Relaxed structures from a DFT study of HCN adsorbed on Si-terminated Mo5Si3(110)

They can include metastable forms and reference structures, such as a clean host or a free molecule. Learned potentials proposed many of the starting structures, and made any amorphous part.

A slab (CHMo30NSi24), relaxed in rev-vdW-DF2 with the first 21 atoms held:
57
Lattice="10.0396 0 0 -0.743 10.012 0 0 0 22.5" pbc="T T F"
Si 9.141 0.834 6
Si 7.344 2.503 6
Si 5.547 4.172 6
Si 3.75 5.84 6
Si 1.953 7.509 6
Si 0.156 9.178 6
Mo 6.842 0.161 7.01
Mo 1.4 1.508 7.01
Mo 3.248 3.498 7.01
Mo 7.846 4.845 7.01
Mo -0.346 6.835 7.01
Mo 4.251 8.183 7.01
Si 4.121 0.834 7.129
Si 0.527 4.172 7.129
Si 6.973 7.509 7.129
Mo 8.93 2.409 8.058
Mo 5.758 2.597 8.058
Mo 5.335 5.746 8.058
Mo 2.164 5.935 8.058
Mo 1.741 9.083 8.058
Mo 8.61 9.272 8.058
Si 0.767 0.825 9.373
Si 7.456 0.822 9.389
Mo 3.234 1.663 9.398
Mo 1.409 3.354 9.424
Si 3.882 4.175 9.377
Si 7.212 4.164 9.373
Mo -0.353 4.991 9.424
Mo 7.865 6.686 9.398
Si 0.282 7.518 9.377
Si 3.631 7.514 9.376
Mo 5.005 0.012 9.468
Mo 6.087 8.33 9.468
Mo 8.932 2.411 10.711
Mo 5.335 5.778 10.75
Mo 2.17 5.941 10.713
Mo 1.774 9.085 10.75
Mo 5.777 2.536 10.772
Mo 8.547 9.286 10.772
Mo 1.391 1.518 11.706
Mo 3.248 3.522 11.718
Mo 7.856 4.837 11.706
Mo -0.322 6.837 11.718
Si 3.991 0.945 11.766
Si 0.535 4.18 11.836
Si 7.092 7.387 11.767
Mo 6.923 0.247 11.933
Mo 4.22 8.148 11.871
Si 9.225 0.899 12.837
Si 7.403 2.592 12.837
Si 5.544 4.17 12.75
Si 3.73 5.806 12.805
Si 1.92 7.487 12.805
Si 0.154 9.174 12.75
N 5.079 9.074 13.419
C 5.826 9.879 14.003
H 6.778 0.091 15.049

A slab (CHMo30NSi24), relaxed in rev-vdW-DF2 with the first 21 atoms held:
57
Lattice="10.0396 0 0 -0.743 10.012 0 0 0 22.5" pbc="T T F"
Si 9.141 0.834 6
Si 7.344 2.503 6
Si 5.547 4.172 6
Si 3.75 5.84 6
Si 1.953 7.509 6
Si 0.156 9.178 6
Mo 6.842 0.161 7.01
Mo 1.4 1.508 7.01
Mo 3.248 3.498 7.01
Mo 7.846 4.845 7.01
Mo -0.346 6.835 7.01
Mo 4.251 8.183 7.01
Si 4.121 0.834 7.129
Si 0.527 4.172 7.129
Si 6.973 7.509 7.129
Mo 8.93 2.409 8.058
Mo 5.758 2.597 8.058
Mo 5.335 5.746 8.058
Mo 2.164 5.935 8.058
Mo 1.741 9.083 8.058
Mo 8.61 9.272 8.058
Mo 5.002 0.014 9.416
Si 0.754 0.844 9.387
Si 7.467 0.833 9.424
Mo 3.237 1.65 9.421
Mo 1.406 3.356 9.43
Si 3.865 4.182 9.379
Si 7.235 4.157 9.392
Mo -0.352 4.99 9.431
Mo 7.849 6.69 9.427
Si 0.28 7.509 9.382
Si 3.629 7.506 9.377
Mo 6.092 8.328 9.414
Mo 5.704 2.605 10.718
Mo 5.356 5.78 10.729
Mo 2.154 5.928 10.734
Mo 1.776 9.107 10.722
Mo 8.618 9.231 10.732
Mo 8.932 2.405 10.834
Mo 1.518 1.544 11.718
Mo 3.227 3.494 11.736
Mo 7.876 4.949 11.739
Mo -0.364 6.811 11.739
Mo 4.281 8.224 11.722
Si 4.145 0.836 11.83
Si 0.533 4.177 11.828
Si 6.961 7.547 11.825
Mo 6.784 0.129 11.856
Si 7.268 2.634 12.72
Si 5.531 4.234 12.738
Si 0.228 9.169 12.728
Si 9.331 0.825 12.763
Si 3.751 5.864 12.757
Si 1.973 7.515 12.753
N 6.876 1.289 13.8
C 7.907 0.406 13.887
H 7.093 9.568 14.578

A slab (CHMo30NSi24), relaxed in rev-vdW-DF2 with the first 21 atoms held:
57
Lattice="10.0396 0 0 -0.743 10.012 0 0 0 22.5" pbc="T T F"
Si 9.141 0.834 6
Si 7.344 2.503 6
Si 5.547 4.172 6
Si 3.75 5.84 6
Si 1.953 7.509 6
Si 0.156 9.178 6
Mo 6.842 0.161 7.01
Mo 1.4 1.508 7.01
Mo 3.248 3.498 7.01
Mo 7.846 4.845 7.01
Mo -0.346 6.835 7.01
Mo 4.251 8.183 7.01
Si 4.121 0.834 7.129
Si 0.527 4.172 7.129
Si 6.973 7.509 7.129
Mo 8.93 2.409 8.058
Mo 5.758 2.597 8.058
Mo 5.335 5.746 8.058
Mo 2.164 5.935 8.058
Mo 1.741 9.083 8.058
Mo 8.61 9.272 8.058
Si 0.759 0.846 9.38
Si 7.446 0.824 9.413
Mo 3.23 1.662 9.408
Mo 1.406 3.356 9.426
Si 3.861 4.187 9.38
Si 7.222 4.173 9.381
Mo -0.359 4.994 9.422
Mo 7.85 6.694 9.418
Si 0.279 7.507 9.381
Si 3.635 7.532 9.413
Mo 4.991 0.027 9.497
Mo 6.079 8.338 9.456
Mo 8.92 2.398 10.721
Mo 5.745 2.581 10.71
Mo 5.365 5.747 10.733
Mo 2.174 5.945 10.721
Mo 1.756 9.098 10.71
Mo 8.611 9.243 10.733
Mo 1.41 1.518 11.735
Mo 3.239 3.488 11.735
Mo 7.863 4.861 11.733
Mo -0.36 6.817 11.733
Si 0.529 4.17 11.821
Si 7.014 7.47 11.797
Mo 6.885 0.183 11.919
Si 4.003 0.943 11.898
Mo 4.231 8.138 11.919
Si 5.551 4.152 12.737
Si 0.175 9.175 12.737
Si 9.185 0.83 12.774
Si 7.351 2.546 12.757
Si 3.758 5.797 12.774
Si 1.911 7.499 12.757
N 5.009 0.01 12.988
C 5.175 9.179 13.538
H 5.336 9.029 14.609

A slab (CHMo30NSi24), relaxed in rev-vdW-DF2 with the first 21 atoms held:
57
Lattice="10.0396 0 0 -0.743 10.012 0 0 0 22.5" pbc="T T F"
Si 9.141 0.834 6
Si 7.344 2.503 6
Si 5.547 4.172 6
Si 3.75 5.84 6
Si 1.953 7.509 6
Si 0.156 9.178 6
Mo 6.842 0.161 7.01
Mo 1.4 1.508 7.01
Mo 3.248 3.498 7.01
Mo 7.846 4.845 7.01
Mo -0.346 6.835 7.01
Mo 4.251 8.183 7.01
Si 4.121 0.834 7.129
Si 0.527 4.172 7.129
Si 6.973 7.509 7.129
Mo 8.93 2.409 8.058
Mo 5.758 2.597 8.058
Mo 5.335 5.746 8.058
Mo 2.164 5.935 8.058
Mo 1.741 9.083 8.058
Mo 8.61 9.272 8.058
Mo 4.999 0.019 9.418
Si 7.466 0.832 9.38
Si 0.783 0.857 9.413
Si 3.851 4.162 9.414
Si 7.204 4.183 9.38
Mo -0.365 5 9.409
Mo 7.851 6.694 9.426
Si 0.267 7.524 9.38
Si 3.628 7.51 9.38
Mo 6.087 8.332 9.422
Mo 3.228 1.664 9.456
Mo 1.396 3.365 9.498
Mo 8.944 2.424 10.71
Mo 5.759 2.569 10.733
Mo 5.326 5.737 10.721
Mo 2.15 5.919 10.71
Mo 1.77 9.084 10.733
Mo 8.618 9.283 10.721
Mo 6.827 0.142 11.733
Mo 7.855 4.856 11.735
Mo -0.356 6.825 11.735
Mo 4.269 8.199 11.733
Si 4.163 0.796 11.796
Si 6.974 7.508 11.821
Mo 1.38 1.464 11.919
Mo 3.289 3.521 11.92
Si 0.411 4.28 11.898
Si 7.362 2.501 12.737
Si 1.955 7.49 12.737
Si 9.098 0.824 12.757
Si 5.591 4.168 12.774
Si 3.757 5.884 12.757
Si 0.163 9.134 12.774
N 1.412 3.347 12.992
C 2.323 2.504 13.539
H 2.482 2.349 14.609

A slab (CHMo30NSi24), relaxed in rev-vdW-DF2 with the first 21 atoms held:
57
Lattice="10.0396 0 0 -0.743 10.012 0 0 0 22.5" pbc="T T F"
Si 9.141 0.834 6
Si 7.344 2.503 6
Si 5.547 4.172 6
Si 3.75 5.84 6
Si 1.953 7.509 6
Si 0.156 9.178 6
Mo 6.842 0.161 7.01
Mo 1.4 1.508 7.01
Mo 3.248 3.498 7.01
Mo 7.846 4.845 7.01
Mo -0.346 6.835 7.01
Mo 4.251 8.183 7.01
Si 4.121 0.834 7.129
Si 0.527 4.172 7.129
Si 6.973 7.509 7.129
Mo 8.93 2.409 8.058
Mo 5.758 2.597 8.058
Mo 5.335 5.746 8.058
Mo 2.164 5.935 8.058
Mo 1.741 9.083 8.058
Mo 8.61 9.272 8.058
Mo 4.992 0.032 9.421
Si 0.759 0.826 9.383
Si 7.46 0.84 9.373
Mo 3.226 1.659 9.421
Mo 1.404 3.355 9.411
Si 3.87 4.18 9.371
Si 7.247 4.174 9.377
Mo -0.36 5.012 9.448
Si 0.275 7.503 9.368
Si 3.611 7.524 9.36
Mo 6.071 8.342 9.414
Mo 7.834 6.713 9.565
Mo 8.925 2.408 10.739
Mo 5.752 2.624 10.706
Mo 5.385 5.783 10.708
Mo 2.178 5.93 10.744
Mo 1.717 9.079 10.708
Mo 8.555 9.209 10.754
Mo 6.812 0.25 11.729
Mo 1.397 1.506 11.722
Mo 3.232 3.482 11.708
Mo 4.165 8.212 11.703
Si 4.109 0.847 11.828
Si 0.59 4.107 11.777
Mo 7.834 4.812 11.822
Mo -0.215 6.84 11.82
Si 6.701 7.758 11.95
Si 3.798 5.859 12.734
Si 9.13 0.813 12.763
Si 7.331 2.506 12.818
Si 5.491 4.143 12.752
Si 1.993 7.545 12.832
Si 0.15 9.21 12.762
N 8.546 6.22 13.198
C 7.267 6.568 13.323
H 6.689 6.332 14.232
